Relaxed surfaces of CaPtSn (P-62m)

Miller indices refer to the conventional cell with roughly a = 7.5 Å, c = 4.0 Å. A slab's termination, or an adsorbate's site, needn't be the most stable one. Unless it was free, the lattice is the bulk crystal's, which may come from another functional.

A (11-21) slab (12 Ca, 12 Pt and 12 Sn atoms), relaxed in r2SCAN with the first 18 atoms held:
36
Lattice="8.5016 0 0 -1.1482 8.4237 0 0 0 24.7271" pbc="T T F"
Sn 0.213 0.245 10.312
Pt 2.068 2.369 10.283
Ca 5.452 6.245 10.789
Sn 4.744 2.95 10.962
Sn 2.282 5.099 10.962
Ca 7.94 3.338 11.417
Ca 2.235 8.318 11.417
Pt 6.319 0.746 11.67
Pt -0.114 6.362 11.67
Sn 2.282 2.614 13.086
Pt 4.137 4.739 13.057
Ca 0.167 0.191 13.563
Sn 6.813 5.319 13.736
Sn 4.35 7.468 13.736
Ca 5.452 2.264 14.191
Ca 1.507 5.708 14.191
Pt 3.103 0.308 14.444
Pt -0.114 3.116 14.444
Sn 5.428 6.218 7.537
Pt 7.164 8.207 7.785
Ca 3.362 3.851 8.038
Sn 2.524 0.507 8.069
Sn 0.161 2.569 8.069
Ca 5.788 0.928 8.591
Ca 0.138 5.86 8.591
Pt 6.305 3.948 8.854
Pt 3.06 6.78 8.854
Pt 6.255 7.165 15.753
Sn 4.385 5.023 15.948
Ca 2.292 2.625 16.396
Sn 7.64 1.373 16.589
Sn 0.328 7.756 16.589
Pt 5.342 2.682 16.922
Ca 7.559 4.685 16.95
Pt 1.936 5.655 16.922
Ca 3.621 8.122 16.95

A (20-21) slab (15 Ca, 15 Pt and 15 Sn atoms), relaxed in r2SCAN with the first 16 atoms held:
45
Lattice="7.3954 0 0 3.6977 10.5526 0 0 0 26.9368" pbc="T T F"
Ca 4.372 3.333 11.328
Pt 7.395 3.333 11.328
Sn 6.452 5.991 11.301
Sn 6.452 0.675 11.354
Pt 3.698 0.371 11.752
Ca 8.907 8.255 11.792
Sn 1.887 4.999 12.6
Ca 1.512 1.744 13.409
Pt 3.698 9.628 13.448
Sn 6.452 9.324 13.846
Sn 6.452 4.007 13.899
Ca 4.372 6.666 13.873
Pt 7.395 6.666 13.873
Ca 5.209 1.035 14.337
Pt 3.698 3.703 14.297
Sn 9.282 8.332 15.145
Sn 5.419 8.684 7.669
Ca 5.189 5.52 8.393
Pt 3.876 2.872 8.641
Sn 6.593 2.502 8.704
Sn 2.762 7.813 8.728
Ca 8.12 10.491 8.724
Pt 3.738 10.409 8.935
Ca 8.947 4.883 9.244
Pt 7.438 7.581 9.168
Sn 1.893 1.638 9.993
Pt 3.67 6.263 10.924
Ca 5.24 8.923 10.941
Ca 8.922 5.038 15.922
Pt 7.345 2.386 16.032
Sn 2.688 2.02 16.323
Sn 6.43 7.358 16.405
Ca 4.372 9.958 16.392
Pt 7.429 9.99 16.403
Pt 3.683 6.967 16.904
Ca 5.244 4.38 16.965
Sn 5.555 1.1 17.804
Pt 7.61 5.862 18.344
Ca 9.009 8.414 18.529
Pt 3.504 2.791 18.724
Ca 8.029 2.818 19.018
Sn 2.794 5.35 19.017
Sn 2.866 0.133 19.07
Pt 3.871 10.369 19.094
Ca 5.244 7.605 19.329

A (10-11) slab (9 Ca, 9 Pt and 9 Sn atoms), relaxed in r2SCAN with the first 11 atoms held:
27
Lattice="7.3954 0 0 3.6977 7.6553 0 0 0 25.2251" pbc="T T F"
Ca 5.209 5.465 10.698
Sn 1.887 1.149 11.018
Ca 8.907 4.488 11.338
Sn 10.15 7.437 11.914
Pt 7.395 7.018 12.188
Ca 4.372 2.297 12.772
Pt 7.395 2.297 12.772
Pt 3.698 5.232 13.357
Sn 6.452 4.813 13.631
Ca 1.512 0.106 14.207
Sn 1.887 3.446 14.527
Sn 5.488 6.272 7.582
Ca 1.428 2.236 7.914
Sn 2.852 5.155 8.328
Pt 7.546 4.821 8.717
Ca 8.14 7.647 9.254
Pt 3.749 7.652 9.326
Sn 6.366 2.589 9.945
Pt 3.602 2.899 9.859
Ca 8.953 6.742 14.923
Sn 6.29 2.022 15.541
Pt 3.6 1.587 15.752
Pt 7.315 4.544 16.177
Ca 4.365 4.586 16.266
Pt 3.947 7.55 16.661
Sn 6.543 6.923 17.141
Ca 1.379 2.279 17.544
